Relaxed surfaces of TaBa2K3O6 (C2/m)

Miller indices refer to the conventional cell with roughly a = 6.3 Å, b = 10.9 Å, c = 6.4 Å, beta = 109.2°. A slab's termination, or an adsorbate's site, needn't be the most stable one. Unless it was free, the lattice is the bulk crystal's, which may come from another functional.

A (131) slab (8 Ba, 12 K, 24 O and 4 Ta atoms), relaxed in r2SCAN+rVV10:
48
Lattice="8.2454 0 0 -3.3442 9.8683 0 0 0 24.7512" pbc="T T F"
K 7.185 2.456 7.911
Ba 2.426 0.892 8.376
Ba -2.476 7.43 8.374
K 2.501 8.791 8.433
O -3.305 9.867 8.413
O 4.683 2.323 8.535
K 0.951 5.76 8.455
O 3.535 6.016 8.527
O 2.238 3.518 8.602
O 5.957 4.737 8.616
Ta 4.054 4.17 8.907
O -0.031 8.272 8.953
O 4.104 4.134 10.784
O 2.759 0.359 10.919
O -1.939 7.567 10.92
Ba 5.152 1.546 10.997
O 0.627 6.347 11.034
Ta -0.02 8.266 10.968
K 0.1 0.034 11.105
Ba -1.522 4.945 11.087
K 3.234 6.682 11.14
O 1.914 8.885 11.055
K 1.645 3.075 11.193
O -0.789 2.496 11.771
O -0.075 8.271 12.98
K 2.38 0.865 13.646
K 4.148 4.086 13.611
K -2.509 7.692 13.558
O 5.468 1.882 13.696
O -1.491 4.421 13.717
Ba 0.658 5.822 13.664
O 7.966 0.54 13.832
Ta -0.844 2.502 13.783
O 1.075 3.201 13.831
Ba 2.229 9.221 13.755
O 3.278 6.634 13.967
O -0.833 2.496 15.798
Ta 3.327 6.598 15.845
O 1.425 6.03 16.135
O 5.144 7.25 16.149
O 3.847 4.751 16.224
O 2.698 8.444 16.216
O 2.441 0.9 16.338
K 4.88 1.976 16.318
K 6.431 5.007 16.296
Ba 0.054 0.007 16.375
Ba 1.612 3.338 16.377
K 0.196 8.311 16.84

A (10-1) slab (8 Ba, 12 K, 24 O and 4 Ta atoms), relaxed in r2SCAN+rVV10:
48
Lattice="7.353 0 0 0 11.0585 0 0 0 24.7728" pbc="T T F"
K 1.849 5.529 8.081
O 3.882 0 8.283
Ba 5.551 1.865 8.348
Ba 5.551 9.193 8.348
K 1.948 1.716 8.443
K 1.948 9.343 8.443
O 4.113 4.117 8.575
O 6.869 4.171 8.597
O 4.113 6.941 8.575
O 6.869 6.887 8.597
Ta 5.436 5.529 8.899
O 0.02 0 8.966
O 5.493 5.529 10.773
O 5.977 1.486 10.931
O 5.977 9.572 10.931
Ta 0.018 0 10.974
K 3.722 0 11.011
O 1.458 1.451 11.044
O 1.458 9.608 11.044
Ba 0.119 3.662 11.08
Ba 0.119 7.396 11.08
K 3.631 3.69 11.197
K 3.631 7.368 11.197
O 1.841 5.529 11.78
O 7.331 0 12.992
K 5.54 1.839 13.576
K 5.54 9.219 13.576
Ba 1.699 1.867 13.693
O 0.36 4.079 13.729
O 0.36 6.98 13.729
Ba 1.699 9.191 13.693
O 3.195 4.043 13.842
Ta 1.801 5.529 13.799
K 5.449 5.529 13.762
O 3.195 7.015 13.842
O 3.679 0 13.999
O 1.799 5.529 15.807
Ta 3.736 0 15.874
O 2.303 1.358 16.176
O 5.058 1.412 16.198
O 5.058 9.647 16.198
O 2.303 9.7 16.176
K 7.224 3.813 16.33
K 7.224 7.245 16.33
Ba 3.621 3.664 16.424
Ba 3.621 7.395 16.424
O 5.289 5.529 16.489
K 7.322 0 16.692

A (001) slab (8 Ba, 12 K, 24 O and 4 Ta atoms), relaxed in r2SCAN+rVV10:
48
Lattice="6.3769 0 0 0.0462 11.0183 0 0 0 27.8579" pbc="T T F"
K 2.138 7.32 7.959
K 1.1 1.793 8.207
K 4.207 3.895 8.305
O 6.14 0.467 9.725
O 3.559 1.949 9.722
O 6.146 3.28 9.7
O 3.034 5.857 9.827
O 0.566 7.259 9.837
O 2.94 8.74 9.8
Ba 5.36 9.182 10.492
Ba 2.187 10.98 10.823
Ta 5.276 1.838 10.9
Ba 5.371 5.58 10.94
Ba 2.074 3.731 11.052
Ta 2.172 7.364 11.067
O 4.431 0.385 11.979
O 4.48 3.308 12.032
O 0.541 1.834 12.062
O 3.879 7.406 12.11
O 1.298 8.814 12.087
O 1.361 5.938 12.227
K 6.4 10.874 13.737
K 3.306 1.916 13.916
K 6.243 3.662 13.942
K 6.368 7.424 13.926
K 3.227 9.173 13.932
K 3.195 5.723 14.121
O 1.857 10.658 15.631
O 5.716 9.19 15.748
O 5.069 2.27 15.826
O 2.631 3.744 15.796
O 1.92 7.782 15.771
O 5.118 5.193 15.879
Ba 1.098 1.847 16.806
Ta 1.046 9.232 16.791
Ba 4.224 11.016 16.918
Ta 4.272 3.74 16.958
Ba 1.031 5.616 17.035
Ba 4.235 7.415 17.366
O 2.653 9.338 18.021
O 0.184 10.739 18.031
O 5.99 3.629 18.136
O 3.409 5.111 18.133
O 0.278 7.857 18.058
O 3.403 2.298 18.158
K 5.341 1.683 19.553
K 2.072 3.785 19.651
K 1.08 9.277 19.899

A (131) slab (12 Ba, 18 K, 36 O and 6 Ta atoms), relaxed in r2SCAN+rVV10 with the first 24 atoms held:
72
Lattice="8.2454 0 0 -3.3442 9.8683 0 0 0 29.9574" pbc="T T F"
O -0.022 8.263 13.106
K 2.402 0.843 13.6
O -1.447 4.442 13.643
O 8.033 0.584 13.712
O 5.49 1.865 13.668
Ta -0.83 2.513 13.677
O 1.096 3.161 13.686
Ba 0.81 5.805 13.684
K -2.502 7.447 13.677
Ba 2.431 9.09 13.67
K 4.184 4.183 13.755
O 3.263 6.631 14.248
O -0.817 2.522 15.709
K 6.508 4.97 16.203
O 2.658 8.569 16.246
Ba 0.015 0.063 16.287
K 4.948 1.706 16.28
Ba 1.636 3.348 16.273
O 3.893 4.711 16.315
O 1.35 5.992 16.271
Ta 3.276 6.64 16.28
O 5.202 7.288 16.289
K 0.044 8.31 16.358
O 2.468 0.89 16.851
K 7.179 2.448 7.952
Ba 2.431 0.884 8.399
Ba -2.483 7.43 8.402
O -3.289 9.855 8.401
K 0.953 5.775 8.476
K 2.485 8.812 8.472
O 4.674 2.317 8.564
O 2.24 3.527 8.561
O 5.936 4.743 8.572
O 3.524 6.037 8.569
Ta 4.051 4.175 8.9
O -0.052 8.265 9.026
O 4.094 4.145 10.776
O 2.734 0.34 10.985
Ba 5.094 1.562 11.043
O -1.941 7.566 11.002
Ta -0.033 8.259 11.037
K 0.09 0.026 11.088
K 1.627 3.078 11.135
Ba -1.514 4.95 11.066
O 0.63 6.35 11.087
O 1.902 8.878 11.068
K 3.245 6.661 11.151
O -0.826 2.505 11.673
O 3.272 6.648 18.284
K -0.799 2.492 18.806
K 0.819 6.075 18.822
O 0.544 0.275 18.89
Ta 2.479 0.894 18.92
O 1.816 2.803 18.871
Ba 3.96 4.203 18.891
Ba 5.598 7.591 18.915
K 2.356 9.127 18.869
O 4.387 1.587 18.956
O -0.288 8.813 18.972
O -1.648 5.008 19.182
O 2.498 0.888 20.931
Ta -1.605 4.978 21.058
O 7.167 3.116 21.389
O 4.755 4.41 21.386
O 0.206 5.627 21.397
O -2.228 6.837 21.394
K -0.039 0.341 21.485
K 1.493 3.378 21.481
Ba 4.929 1.723 21.555
Ba 0.015 8.269 21.558
O 2.391 9.167 21.557
K 3.512 6.705 22.005
